Relaxed structures from a DFT study of the reaction O-H* + TiCl4 → O-TiCl3* + HCl (first ligand exchange) on hydroxylated α-Al2O3(0001), with 15.3 bridging OH per nm²

They can include metastable forms and reference structures, such as a clean host or a free molecule. Learned potentials proposed many of the starting structures, and made any amorphous part.

A slab (Al49Cl4H21O84Ti), relaxed in r2SCAN+rVV10 with the first 35 atoms held:
159
Lattice="12.5758 0 0 -6.2879 10.891 0 0 0 25" pbc="T T F"
Al 0.001 0 6
Al 8.085 1.556 6
Al 3.594 3.112 6
Al -0.897 4.668 6
Al 7.187 6.224 6
Al 2.696 7.78 6
Al -1.796 9.335 6
O 11.002 0.59 6.137
O 1.299 1.069 6.137
O 3.871 1.453 6.137
O 6.511 2.146 6.137
O 9.383 2.625 6.137
O -0.621 3.009 6.137
O 2.019 3.702 6.137
O 4.892 4.181 6.137
O 7.464 4.565 6.137
O -2.472 5.258 6.137
O 0.401 5.737 6.137
O 2.972 6.121 6.137
O 5.612 6.814 6.137
O -4.091 7.293 6.137
O -1.519 7.677 6.137
O 1.121 8.369 6.137
O 3.994 8.848 6.137
O 6.565 9.233 6.137
O -3.37 9.925 6.137
O -0.498 10.404 6.137
O 2.074 10.789 6.137
Al 5.391 1.038 7.002
Al 0.899 2.594 7.002
Al 8.984 4.149 7.002
Al 4.492 5.705 7.002
Al 0.001 7.261 7.002
Al -4.491 8.817 7.002
Al 3.594 10.373 7.002
Al 2.696 0.519 7.28
Al 10.78 2.075 7.28
Al 6.289 3.631 7.28
Al 1.798 5.187 7.28
Al -2.694 6.743 7.281
Al 5.39 8.298 7.28
Al 0.899 9.854 7.28
O 4.276 0.065 8.28
O 6.789 0.559 8.277
O 9.598 0.933 8.278
O -0.216 1.621 8.279
O 2.297 2.116 8.279
O 5.106 2.49 8.279
O 7.869 3.177 8.279
O 10.382 3.671 8.277
O 0.616 4.044 8.279
O 3.377 4.733 8.28
O 5.89 5.227 8.278
O 8.7 5.601 8.278
O -1.114 6.289 8.28
O 1.4 6.782 8.278
O 4.208 7.155 8.279
O 6.97 7.844 8.28
O -3.092 8.339 8.278
O -0.283 8.712 8.278
O 2.479 9.4 8.279
O 4.992 9.894 8.278
O -4.775 10.268 8.278
Al 8.086 1.555 9.15
Al 2.696 7.778 9.15
Al 0.001 -0.001 9.151
Al 3.595 3.111 9.151
Al -0.896 4.667 9.15
Al 7.188 6.222 9.151
Al -1.795 9.334 9.151
Al 5.388 1.038 9.611
Al 0.897 2.595 9.612
Al 8.982 4.15 9.61
Al 4.489 5.706 9.611
Al -0.003 7.261 9.611
Al -4.493 8.818 9.611
Al 3.591 10.373 9.611
O 8.36 0.12 10.463
O 11.186 0.477 10.468
O 1.111 0.964 10.464
O 3.868 1.677 10.46
O 6.697 2.034 10.464
O 9.197 2.52 10.465
O -0.624 3.231 10.461
O 2.206 3.594 10.472
O 4.703 4.078 10.469
O 7.463 4.788 10.46
O -2.288 5.146 10.467
O 0.213 5.631 10.463
O 2.97 6.34 10.467
O 5.797 6.701 10.467
O 8.298 7.188 10.466
O -1.521 7.901 10.464
O 1.305 8.258 10.464
O 3.807 8.743 10.464
O 6.564 9.455 10.463
O -3.187 9.813 10.468
O -0.685 10.3 10.466
Al 2.695 0.518 11.384
Al 10.781 2.072 11.385
Al 6.292 3.628 11.381
Al 1.794 5.185 11.391
Al -2.693 6.741 11.386
Al 5.391 8.296 11.386
Al 0.899 9.852 11.387
Al 12.554 0.019 11.723
Al 8.064 1.576 11.721
Al 3.574 3.13 11.724
Al -0.921 4.687 11.72
Al 7.166 6.243 11.721
Al 2.673 7.799 11.719
Al -1.82 9.357 11.723
O 6.939 0.443 12.61
H 4.819 0.603 12.648
O 9.605 1.098 12.567
O -0.422 1.541 12.627
O 2.441 2.001 12.6
H 0.332 2.155 12.646
O 5.12 2.649 12.554
O 7.663 3.096 12.627
O -2.044 3.554 12.61
H 8.417 3.71 12.649
O 0.621 4.209 12.559
O 6.044 5.106 12.601
O 8.707 5.766 12.566
O -1.32 6.208 12.628
O 1.539 6.669 12.593
H -0.565 6.821 12.646
O 4.212 7.323 12.565
O 6.763 7.762 12.63
O -2.943 8.222 12.61
O -0.279 8.881 12.569
O 2.272 9.319 12.628
O 5.142 9.776 12.611
O -4.768 10.434 12.567
O -2.221 10.879 12.628
O 3.176 4.647 12.663
H 3.925 5.269 12.661
H 7.516 8.377 12.654
H 3.024 9.934 12.651
H 7.335 0.159 13.437
H 2.822 1.719 13.435
H -1.644 3.268 13.435
H 6.437 4.813 13.426
H -2.544 7.934 13.435
H 5.541 9.488 13.435
H 9.772 1.359 13.472
H 5.302 2.865 13.468
H 0.782 4.454 13.47
H 8.875 6.02 13.473
H 1.876 6.412 13.454
H 4.366 7.598 13.469
H -0.114 9.145 13.473
H -4.596 10.69 13.473
Cl 4.863 5.904 15.529
Cl 3.755 2.472 15.676
Cl 1.304 5.216 15.727
Ti 3.326 4.54 16.224
Cl 3.421 4.588 18.391

A slab (Al49Cl4H21O84Ti), relaxed in r2SCAN+rVV10 with the first 35 atoms held:
159
Lattice="12.5758 0 0 -6.2879 10.891 0 0 0 25" pbc="T T F"
Al 0.001 0 6
Al 8.085 1.556 6
Al 3.594 3.112 6
Al -0.897 4.668 6
Al 7.187 6.224 6
Al 2.696 7.78 6
Al -1.796 9.335 6
O 11.002 0.59 6.137
O 1.299 1.069 6.137
O 3.871 1.453 6.137
O 6.511 2.146 6.137
O 9.383 2.625 6.137
O -0.621 3.009 6.137
O 2.019 3.702 6.137
O 4.892 4.181 6.137
O 7.464 4.565 6.137
O -2.472 5.258 6.137
O 0.401 5.737 6.137
O 2.972 6.121 6.137
O 5.612 6.814 6.137
O -4.091 7.293 6.137
O -1.519 7.677 6.137
O 1.121 8.369 6.137
O 3.994 8.848 6.137
O 6.565 9.233 6.137
O -3.37 9.925 6.137
O -0.498 10.404 6.137
O 2.074 10.789 6.137
Al 5.391 1.038 7.002
Al 0.899 2.594 7.002
Al 8.984 4.149 7.002
Al 4.492 5.705 7.002
Al 0.001 7.261 7.002
Al -4.491 8.817 7.002
Al 3.594 10.373 7.002
Al 2.695 0.517 7.277
Al 10.778 2.075 7.281
Al 6.292 3.631 7.281
Al 1.797 5.186 7.279
Al -2.695 6.743 7.282
Al 5.394 8.299 7.282
Al 0.898 9.858 7.281
O 4.276 0.069 8.274
O 6.792 0.56 8.278
O 9.595 0.931 8.281
O -0.216 1.62 8.278
O 2.298 2.111 8.268
O 5.109 2.49 8.274
O 7.873 3.177 8.279
O 10.385 3.668 8.278
O 0.615 4.048 8.279
O 3.374 4.736 8.289
O 5.89 5.226 8.275
O 8.703 5.599 8.276
O -1.11 6.292 8.281
O 1.402 6.792 8.289
O 4.202 7.153 8.287
O 6.971 7.843 8.274
O -3.09 8.339 8.273
O -0.277 8.713 8.287
O 2.471 9.402 8.284
O 4.987 9.891 8.278
O -4.777 10.267 8.272
Al 3.6 3.097 9.143
Al 2.696 7.793 9.143
Al -1.801 9.341 9.147
Al 8.086 1.558 9.158
Al -0.903 4.667 9.151
Al 7.193 6.222 9.153
Al 6.288 10.881 9.156
Al 5.393 1.043 9.612
Al 0.881 2.567 9.596
Al 8.984 4.147 9.619
Al 4.504 5.705 9.609
Al -0.007 7.281 9.618
Al -4.493 8.816 9.611
Al 3.596 10.384 9.622
O 2.208 3.551 10.431
O -0.692 10.299 10.448
O 8.364 0.101 10.482
O 11.194 0.491 10.456
O 1.116 0.958 10.46
O 3.874 1.68 10.462
O 6.704 2.041 10.455
O 9.208 2.514 10.471
O -0.605 3.246 10.472
O 4.701 4.076 10.466
O 7.464 4.788 10.459
O -2.277 5.148 10.462
O 0.232 5.652 10.462
O 2.938 6.347 10.486
O 5.802 6.704 10.452
O 8.305 7.186 10.456
O -1.522 7.907 10.465
O 1.301 8.259 10.54
O 3.796 8.74 10.465
O 6.563 9.456 10.451
O -3.189 9.817 10.455
Al 1.801 5.1 11.242
Al 2.696 0.523 11.392
Al 10.795 2.075 11.413
Al 6.3 3.63 11.398
Al -2.701 6.746 11.398
Al 5.424 8.303 11.404
Al 0.859 9.881 11.396
Al 12.559 0.015 11.732
Al 8.08 1.58 11.736
Al 3.586 3.134 11.728
Al -0.919 4.705 11.735
Al 7.169 6.242 11.726
Al 2.736 7.802 11.708
Al -1.836 9.354 11.711
O 0.666 4.366 12.549
O 4.266 7.316 12.53
O 5.122 9.787 12.541
O 6.933 0.456 12.553
H 4.819 0.612 12.631
O 9.614 1.093 12.579
O -0.406 1.543 12.624
O 2.43 2.034 12.595
O 5.109 2.674 12.576
O 7.661 3.099 12.622
O -2.021 3.559 12.609
O 3.138 4.723 12.553
O 6.025 5.117 12.584
H 3.922 5.305 12.576
O 8.705 5.76 12.561
O -1.351 6.213 12.605
O 6.781 7.763 12.61
O -2.948 8.231 12.608
O -0.291 8.937 12.613
O -4.756 10.447 12.552
O -2.221 10.887 12.606
H 0.372 2.121 12.657
H 8.398 3.73 12.669
H 7.531 8.376 12.668
H -0.652 6.854 12.791
O 2.277 9.266 12.759
H 2.978 9.946 12.842
O 1.705 6.926 13.016
H 2.145 6.14 13.393
H 7.107 0.267 13.491
H 9.755 1.272 13.51
H 2.746 1.765 13.462
H 5.305 2.849 13.496
H -1.711 3.309 13.482
H 0.867 4.477 13.479
H 6.328 4.886 13.465
H 8.887 5.986 13.473
H 4.455 7.491 13.459
H -2.59 7.992 13.469
H -0.342 9.363 13.48
H 5.188 9.6 13.483
H -4.585 10.58 13.484
Ti 1.781 8.172 14.607
Cl -0.282 7.476 15.348
Cl 3.882 9.006 15.282
Cl 1.015 10.279 15.361
Cl 2.564 6.279 15.689

A slab (Al49Cl4H21O84Ti), relaxed in r2SCAN+rVV10 with the first 35 atoms held:
159
Lattice="12.5758 0 0 -6.2879 10.891 0 0 0 25" pbc="T T F"
Al 0.001 0 6
Al 8.085 1.556 6
Al 3.594 3.112 6
Al -0.897 4.668 6
Al 7.187 6.224 6
Al 2.696 7.78 6
Al -1.796 9.335 6
O 11.002 0.59 6.137
O 1.299 1.069 6.137
O 3.871 1.453 6.137
O 6.511 2.146 6.137
O 9.383 2.625 6.137
O -0.621 3.009 6.137
O 2.019 3.702 6.137
O 4.892 4.181 6.137
O 7.464 4.565 6.137
O -2.472 5.258 6.137
O 0.401 5.737 6.137
O 2.972 6.121 6.137
O 5.612 6.814 6.137
O -4.091 7.293 6.137
O -1.519 7.677 6.137
O 1.121 8.369 6.137
O 3.994 8.848 6.137
O 6.565 9.233 6.137
O -3.37 9.925 6.137
O -0.498 10.404 6.137
O 2.074 10.788 6.137
Al 5.39 1.038 7.002
Al 0.899 2.594 7.002
Al 8.984 4.149 7.002
Al 4.492 5.705 7.002
Al 0.001 7.261 7.002
Al -4.49 8.817 7.002
Al 3.594 10.373 7.002
Al 2.695 0.519 7.281
Al 10.78 2.075 7.281
Al 6.289 3.631 7.281
Al 1.797 5.187 7.281
Al -2.694 6.743 7.281
Al 5.39 8.299 7.281
Al 0.898 9.854 7.28
O 4.275 0.065 8.28
O 6.788 0.559 8.277
O 9.598 0.933 8.279
O -0.216 1.621 8.28
O 2.297 2.116 8.279
O 5.106 2.49 8.279
O 7.869 3.177 8.28
O 10.382 3.671 8.277
O 0.616 4.045 8.279
O 3.377 4.733 8.281
O 5.89 5.226 8.278
O 8.7 5.601 8.278
O -1.115 6.289 8.28
O 1.399 6.782 8.278
O 4.207 7.156 8.28
O 6.97 7.845 8.281
O -3.093 8.338 8.278
O -0.284 8.712 8.279
O 2.479 9.401 8.279
O 4.992 9.894 8.278
O -4.775 10.268 8.279
Al 2.695 7.778 9.15
Al 0.001 -0.001 9.151
Al 8.086 1.554 9.15
Al 3.595 3.111 9.152
Al -0.897 4.666 9.15
Al 7.188 6.222 9.151
Al -1.795 9.334 9.151
Al 5.387 1.038 9.611
Al 0.897 2.595 9.613
Al 8.981 4.15 9.61
Al 4.488 5.706 9.612
Al -0.003 7.261 9.611
Al -4.494 8.817 9.612
Al 3.59 10.373 9.611
O 8.36 0.12 10.463
O 11.185 0.477 10.468
O 1.111 0.964 10.465
O 3.868 1.677 10.461
O 6.697 2.033 10.464
O 9.197 2.52 10.466
O -0.624 3.232 10.461
O 2.205 3.593 10.473
O 4.702 4.078 10.47
O 7.463 4.788 10.46
O -2.289 5.145 10.468
O 0.212 5.631 10.463
O 2.97 6.34 10.468
O 5.796 6.701 10.468
O 8.298 7.188 10.467
O -1.521 7.9 10.464
O 1.305 8.259 10.464
O 3.806 8.743 10.464
O 6.563 9.455 10.464
O -3.187 9.813 10.468
O -0.685 10.3 10.466
Al 2.695 0.518 11.385
Al 10.781 2.073 11.386
Al 6.292 3.628 11.382
Al 1.793 5.185 11.391
Al -2.693 6.741 11.387
Al 5.39 8.296 11.386
Al 0.899 9.852 11.387
Al 12.553 0.019 11.723
Al 8.064 1.575 11.721
Al 3.574 3.131 11.725
Al -0.922 4.687 11.72
Al 7.165 6.243 11.722
Al 2.672 7.799 11.719
Al -1.82 9.357 11.723
O 6.939 0.443 12.611
H 4.818 0.604 12.648
O 9.605 1.098 12.568
O -0.423 1.541 12.628
O 2.442 2 12.601
H 0.331 2.155 12.646
O 5.12 2.649 12.553
O 7.663 3.096 12.627
O -2.044 3.554 12.61
O 0.621 4.209 12.56
O 6.042 5.105 12.602
O 8.706 5.766 12.567
O -1.32 6.208 12.628
O 1.537 6.67 12.592
H -0.566 6.822 12.646
O 4.211 7.324 12.566
O 6.761 7.762 12.631
O -2.943 8.222 12.611
O -0.279 8.881 12.569
O 2.271 9.318 12.628
O 5.142 9.776 12.611
O -4.769 10.434 12.568
O -2.222 10.878 12.629
H 8.416 3.71 12.65
O 3.176 4.648 12.662
H 3.927 5.268 12.659
H 7.515 8.376 12.653
H 3.023 9.934 12.651
H 7.337 0.158 13.436
H 2.821 1.721 13.437
H -1.645 3.269 13.436
H 6.437 4.812 13.427
H -2.545 7.936 13.436
H 5.54 9.489 13.436
H 9.771 1.36 13.473
H 5.305 2.859 13.468
H 0.779 4.461 13.471
H 8.871 6.023 13.474
H 1.875 6.412 13.452
H 4.363 7.6 13.469
H -0.114 9.145 13.474
H -4.599 10.692 13.473
Cl 4.89 5.917 15.535
Cl 3.791 2.478 15.674
Cl 1.328 5.214 15.727
Ti 3.354 4.546 16.222
Cl 3.446 4.594 18.389

A slab (Al49Cl3H20O84Ti), relaxed in r2SCAN+rVV10 with the first 35 atoms held:
157
Lattice="12.5758 0 0 -6.2879 10.891 0 0 0 25" pbc="T T F"
Al 0.001 0 6
Al 8.085 1.556 6
Al 3.594 3.112 6
Al -0.897 4.668 6
Al 7.187 6.224 6
Al 2.696 7.78 6
Al -1.796 9.335 6
O 11.002 0.59 6.137
O 1.299 1.069 6.137
O 3.871 1.453 6.137
O 6.511 2.146 6.137
O 9.383 2.625 6.137
O -0.621 3.009 6.137
O 2.019 3.702 6.137
O 4.892 4.181 6.137
O 7.464 4.565 6.137
O -2.472 5.258 6.137
O 0.401 5.737 6.137
O 2.972 6.121 6.137
O 5.612 6.814 6.137
O -4.091 7.293 6.137
O -1.519 7.677 6.137
O 1.121 8.369 6.137
O 3.994 8.848 6.137
O 6.565 9.233 6.137
O -3.37 9.925 6.137
O -0.498 10.404 6.137
O 2.074 10.789 6.137
Al 5.391 1.038 7.002
Al 0.899 2.594 7.002
Al 8.984 4.149 7.002
Al 4.492 5.705 7.002
Al 0.001 7.261 7.002
Al -4.491 8.817 7.002
Al 3.594 10.373 7.002
Al 2.695 0.516 7.281
Al 10.779 2.073 7.282
Al 6.291 3.63 7.281
Al 1.796 5.187 7.276
Al -2.695 6.744 7.281
Al 5.392 8.299 7.282
Al 0.899 9.857 7.281
O 4.277 0.068 8.28
O 6.79 0.562 8.28
O 9.599 0.934 8.279
O -0.215 1.62 8.283
O 2.297 2.115 8.276
O 5.109 2.492 8.279
O 7.871 3.177 8.284
O 10.384 3.667 8.28
O 0.613 4.044 8.278
O 3.377 4.732 8.279
O 5.89 5.223 8.28
O 8.701 5.598 8.281
O -1.117 6.291 8.277
O 1.398 6.785 8.277
O 4.207 7.154 8.276
O 6.973 7.842 8.278
O -3.092 8.338 8.275
O -0.286 8.714 8.28
O 2.476 9.404 8.279
O 4.992 9.894 8.278
O -4.775 10.266 8.276
Al 3.599 3.107 9.136
Al -0.905 4.667 9.142
Al 2.697 7.787 9.148
Al 8.089 1.556 9.158
Al 7.191 6.223 9.154
Al -1.802 9.339 9.155
Al 6.291 10.883 9.157
Al 5.394 1.037 9.618
Al 0.894 2.573 9.606
Al 8.98 4.149 9.622
Al 4.502 5.709 9.604
Al -0.014 7.282 9.601
Al -4.491 8.814 9.616
Al 3.595 10.377 9.616
O 0.204 5.634 10.438
O 2.966 6.34 10.447
O 8.364 0.13 10.463
O 11.189 0.478 10.47
O 1.116 0.949 10.457
O 3.865 1.677 10.456
O 6.693 2.041 10.475
O 9.207 2.525 10.478
O -0.601 3.231 10.482
O 2.199 3.599 10.452
O 4.687 4.082 10.483
O 7.459 4.787 10.471
O -2.28 5.138 10.473
O 5.803 6.703 10.454
O 8.305 7.181 10.467
O -1.525 7.9 10.461
O 1.304 8.253 10.474
O 3.807 8.737 10.456
O 6.564 9.449 10.465
O -3.181 9.809 10.465
O -0.676 10.297 10.466
Al 1.778 5.202 11.246
Al 2.699 0.5 11.403
Al 10.791 2.066 11.413
Al 6.286 3.633 11.415
Al -2.695 6.735 11.399
Al 5.393 8.291 11.405
Al 0.912 9.869 11.396
Al 12.557 0.003 11.731
Al 8.07 1.59 11.734
Al 3.569 3.107 11.698
Al -0.886 4.66 11.72
Al 7.159 6.243 11.722
Al 2.695 7.813 11.729
Al -1.796 9.343 11.726
O 2.41 2.012 12.535
O -1.274 6.219 12.529
O 4.217 7.308 12.522
O 6.937 0.457 12.607
O 9.608 1.114 12.58
O -0.41 1.525 12.629
O 5.086 2.68 12.579
O 7.651 3.104 12.635
O -1.983 3.55 12.643
O 3.127 4.682 12.635
O 6.004 5.128 12.591
O 8.691 5.768 12.592
O 1.554 6.657 12.629
H 0.647 7.03 12.629
O 6.767 7.762 12.621
O -2.94 8.222 12.603
H 7.508 8.389 12.648
O -0.245 8.875 12.574
O 2.276 9.328 12.613
O 5.124 9.774 12.592
O -4.765 10.43 12.574
O -2.218 10.862 12.62
H 4.81 0.597 12.674
H 0.367 2.105 12.679
H 8.384 3.74 12.688
O 0.683 4.354 12.671
H 3.897 5.289 12.703
H 3.039 9.929 12.665
H 7.293 0.19 13.458
H 9.772 1.346 13.494
H 2.545 1.899 13.482
H 5.238 2.85 13.508
H -1.589 3.271 13.475
H 6.282 4.906 13.483
H 8.761 6.065 13.501
H -1.312 6.195 13.492
H 4.302 7.323 13.482
H -2.653 8.059 13.503
H -0.098 9.124 13.488
H 5.409 9.496 13.466
H -4.597 10.664 13.487
Ti 1.622 5.013 14.087
Cl 3.289 6.203 15.224
Cl 1.889 3.132 15.333
Cl -0.098 5.923 15.304

A slab (Al49Cl3H20O84Ti), relaxed in r2SCAN+rVV10 with the first 35 atoms held:
157
Lattice="12.5758 0 0 -6.2879 10.891 0 0 0 25" pbc="T T F"
Al 0.001 0 6
Al 8.085 1.556 6
Al 3.594 3.112 6
Al -0.897 4.668 6
Al 7.187 6.224 6
Al 2.696 7.78 6
Al -1.796 9.335 6
O 11.002 0.59 6.137
O 1.299 1.069 6.137
O 3.871 1.453 6.137
O 6.511 2.146 6.137
O 9.383 2.625 6.137
O -0.621 3.009 6.137
O 2.019 3.702 6.137
O 4.892 4.181 6.137
O 7.464 4.565 6.137
O -2.472 5.258 6.137
O 0.401 5.737 6.137
O 2.972 6.121 6.137
O 5.612 6.814 6.137
O -4.091 7.293 6.137
O -1.519 7.677 6.137
O 1.121 8.369 6.137
O 3.994 8.848 6.137
O 6.565 9.233 6.137
O -3.37 9.925 6.137
O -0.498 10.404 6.137
O 2.074 10.789 6.137
Al 5.391 1.038 7.002
Al 0.899 2.594 7.002
Al 8.984 4.149 7.002
Al 4.492 5.705 7.002
Al 0.001 7.261 7.002
Al -4.491 8.817 7.002
Al 3.594 10.373 7.002
Al 2.695 0.517 7.281
Al 10.78 2.074 7.282
Al 6.291 3.63 7.28
Al 1.796 5.187 7.277
Al -2.696 6.742 7.281
Al 5.393 8.299 7.28
Al 0.9 9.857 7.28
O 4.279 0.066 8.283
O 6.789 0.559 8.282
O 9.599 0.934 8.279
O -0.215 1.624 8.283
O 2.298 2.116 8.275
O 5.109 2.49 8.279
O 7.869 3.174 8.283
O 10.383 3.665 8.279
O 0.611 4.049 8.283
O 3.377 4.733 8.278
O 5.888 5.223 8.277
O 8.699 5.596 8.278
O -1.115 6.291 8.28
O 1.399 6.786 8.279
O 4.207 7.155 8.273
O 6.972 7.844 8.274
O -3.091 8.337 8.275
O -0.284 8.714 8.282
O 2.477 9.403 8.279
O 4.994 9.898 8.277
O -4.773 10.268 8.275
Al 3.599 3.107 9.136
Al 2.7 7.786 9.142
Al 8.089 1.555 9.158
Al -0.911 4.665 9.156
Al 7.189 6.222 9.152
Al -1.803 9.335 9.154
Al -6.281 10.889 9.158
Al 5.392 1.032 9.619
Al 0.892 2.582 9.61
Al 8.975 4.145 9.621
Al 4.504 5.707 9.603
Al -0.011 7.281 9.6
Al -4.493 8.816 9.61
Al 3.603 10.382 9.614
O 2.97 6.343 10.446
O 5.803 6.706 10.449
O 3.82 8.741 10.45
O 8.367 0.125 10.462
O 11.191 0.487 10.47
O 1.118 0.956 10.457
O 3.864 1.673 10.458
O 6.691 2.031 10.477
O 9.202 2.521 10.478
O -0.596 3.246 10.492
O 2.199 3.603 10.451
O 4.688 4.078 10.478
O 7.448 4.781 10.463
O -2.282 5.133 10.463
O 0.205 5.654 10.461
O 8.294 7.179 10.451
O -1.524 7.897 10.467
O 1.309 8.25 10.48
O 6.57 9.458 10.46
O -3.181 9.811 10.461
O -0.672 10.287 10.48
Al 1.78 5.206 11.259
Al 2.698 0.502 11.406
Al 10.792 2.08 11.417
Al 6.283 3.626 11.412
Al -2.726 6.722 11.373
Al 5.417 8.303 11.402
Al 0.923 9.857 11.383
Al 12.559 0.018 11.733
Al 8.066 1.58 11.734
Al 3.567 3.107 11.696
Al 7.143 6.236 11.726
Al 2.747 7.817 11.715
Al -1.811 9.337 11.722
Al -0.886 4.694 11.753
O 2.412 2.014 12.538
O 8.672 5.74 12.549
O 4.258 7.322 12.515
O 6.937 0.425 12.608
O 9.605 1.113 12.581
O -0.413 1.536 12.632
O 5.084 2.67 12.577
O 7.644 3.094 12.633
O -1.993 3.559 12.632
O 3.132 4.682 12.621
O 5.988 5.12 12.587
O -1.416 6.189 12.6
O 6.779 7.767 12.613
O -2.969 8.223 12.578
H 7.541 8.369 12.641
O -0.261 8.805 12.613
O 2.281 9.321 12.604
O 5.132 9.784 12.588
O -4.764 10.44 12.573
O -2.211 10.853 12.623
H 4.81 0.596 12.674
H 0.357 2.122 12.691
H 8.375 3.733 12.673
O 0.69 4.403 12.679
H 3.916 5.269 12.697
O 1.64 6.69 12.667
H 3.03 9.938 12.668
H 0.842 7.235 12.769
H -0.849 6.918 12.86
H 7.311 0.171 13.456
H 9.774 1.346 13.495
H 2.528 1.911 13.488
H 5.234 2.857 13.505
H -1.633 3.315 13.489
H 6.249 4.918 13.488
H 8.891 5.919 13.463
H 4.347 7.291 13.474
H -2.737 8.001 13.481
H -0.146 9.16 13.499
H 5.416 9.5 13.46
H -4.595 10.664 13.489
Ti 1.651 5.034 14.112
Cl 3.47 6.049 15.211
Cl 1.766 3.125 15.335
Cl 0.084 6.125 15.3

A slab (Al49Cl3H20O84Ti), relaxed in r2SCAN+rVV10 with the first 35 atoms held:
157
Lattice="12.5758 0 0 -6.2879 10.891 0 0 0 25" pbc="T T F"
Al 0.001 0 6
Al 8.085 1.556 6
Al 3.594 3.112 6
Al -0.897 4.668 6
Al 7.187 6.224 6
Al 2.696 7.78 6
Al -1.796 9.335 6
O 11.002 0.59 6.137
O 1.299 1.069 6.137
O 3.871 1.453 6.137
O 6.511 2.146 6.137
O 9.383 2.625 6.137
O -0.621 3.009 6.137
O 2.019 3.702 6.137
O 4.892 4.181 6.137
O 7.464 4.565 6.137
O -2.472 5.258 6.137
O 0.401 5.737 6.137
O 2.972 6.121 6.137
O 5.612 6.814 6.137
O -4.091 7.293 6.137
O -1.519 7.677 6.137
O 1.121 8.369 6.137
O 3.994 8.848 6.137
O 6.565 9.233 6.137
O -3.37 9.925 6.137
O -0.498 10.404 6.137
O 2.074 10.789 6.137
Al 5.391 1.038 7.002
Al 0.899 2.594 7.002
Al 8.984 4.149 7.002
Al 4.492 5.705 7.002
Al 0.001 7.261 7.002
Al -4.491 8.817 7.002
Al 3.594 10.373 7.002
Al 2.695 0.516 7.282
Al 10.778 2.073 7.282
Al 6.291 3.629 7.28
Al 1.797 5.19 7.277
Al -2.695 6.744 7.28
Al 5.392 8.299 7.28
Al 0.899 9.856 7.282
O 4.274 0.069 8.285
O 6.786 0.56 8.281
O 9.597 0.933 8.28
O -0.216 1.623 8.285
O 2.295 2.116 8.281
O 5.106 2.489 8.281
O 7.871 3.174 8.283
O 10.387 3.664 8.28
O 0.613 4.045 8.282
O 3.378 4.731 8.277
O 5.892 5.222 8.276
O 8.703 5.596 8.277
O -1.114 6.291 8.277
O 1.4 6.785 8.277
O 4.211 7.155 8.272
O 6.973 7.843 8.276
O -3.093 8.341 8.275
O -0.285 8.716 8.28
O 2.475 9.403 8.278
O 4.992 9.895 8.275
O -4.777 10.27 8.278
Al 3.598 3.11 9.139
Al -0.904 4.669 9.144
Al 2.701 7.789 9.15
Al 8.086 1.551 9.16
Al 7.195 6.221 9.152
Al -1.801 9.336 9.159
Al 6.286 10.886 9.154
Al 5.388 1.035 9.621
Al 0.892 2.581 9.605
Al 8.981 4.141 9.619
Al 4.511 5.708 9.596
Al -0.009 7.282 9.606
Al -4.494 8.814 9.612
Al 3.588 10.374 9.619
O 2.98 6.347 10.43
O 5.811 6.696 10.445
O 8.356 0.121 10.468
O 11.184 0.477 10.471
O 1.103 0.959 10.47
O 3.853 1.683 10.47
O 6.69 2.035 10.474
O 9.206 2.518 10.479
O -0.594 3.232 10.5
O 2.198 3.607 10.462
O 4.697 4.078 10.474
O 7.461 4.781 10.465
O -2.278 5.134 10.458
O 0.215 5.639 10.452
O 8.305 7.181 10.458
O -1.528 7.905 10.454
O 1.306 8.247 10.476
O 3.803 8.738 10.453
O 6.558 9.447 10.458
O -3.192 9.814 10.467
O -0.687 10.297 10.475
Al 1.813 5.233 11.256
Al 2.678 0.51 11.396
Al 10.79 2.067 11.42
Al 6.294 3.625 11.409
Al -2.694 6.741 11.381
Al 5.391 8.276 11.388
Al 0.9 9.851 11.407
Al 8.065 1.573 11.738
Al 3.583 3.124 11.703
Al -0.907 4.693 11.718
Al 7.171 6.236 11.723
Al 2.679 7.797 11.742
Al -1.822 9.363 11.739
Al 6.244 10.86 11.725
O 4.236 7.302 12.493
O 4.038 0.006 12.618
O 6.928 0.443 12.604
O 9.605 1.11 12.578
O 2.35 2.075 12.568
O 5.089 2.659 12.58
O 7.653 3.095 12.631
O -1.979 3.556 12.629
O 3.187 4.677 12.631
O 6.016 5.117 12.588
H 3.963 5.277 12.625
O 8.713 5.752 12.556
O -1.319 6.214 12.573
O 6.771 7.754 12.613
O -2.947 8.222 12.605
O -0.277 8.862 12.564
O 2.262 9.308 12.628
O 5.111 9.744 12.589
O -4.775 10.447 12.565
H 4.786 0.624 12.673
O -0.452 1.462 12.668
H 1.047 3.448 12.746
H 8.388 3.73 12.669
O 0.707 4.356 12.654
O 1.628 6.601 12.657
H -0.619 6.88 12.655
H 7.526 8.363 12.651
H 3.025 9.908 12.68
H 0.398 1.899 12.789
H 4.365 7.333 13.446
H 7.248 0.177 13.469
H 9.778 1.313 13.497
H 2.556 1.963 13.506
H 5.23 2.872 13.503
H -1.649 3.334 13.503
H 6.294 4.9 13.48
H 8.896 5.966 13.472
H -2.603 7.957 13.462
H -0.072 8.97 13.494
H 5.404 9.466 13.459
H -4.58 10.604 13.489
Ti 1.753 5.53 14.123
Cl 1.85 3.454 15.24
Cl 3.499 6.4 15.287
Cl 0.093 6.386 15.356
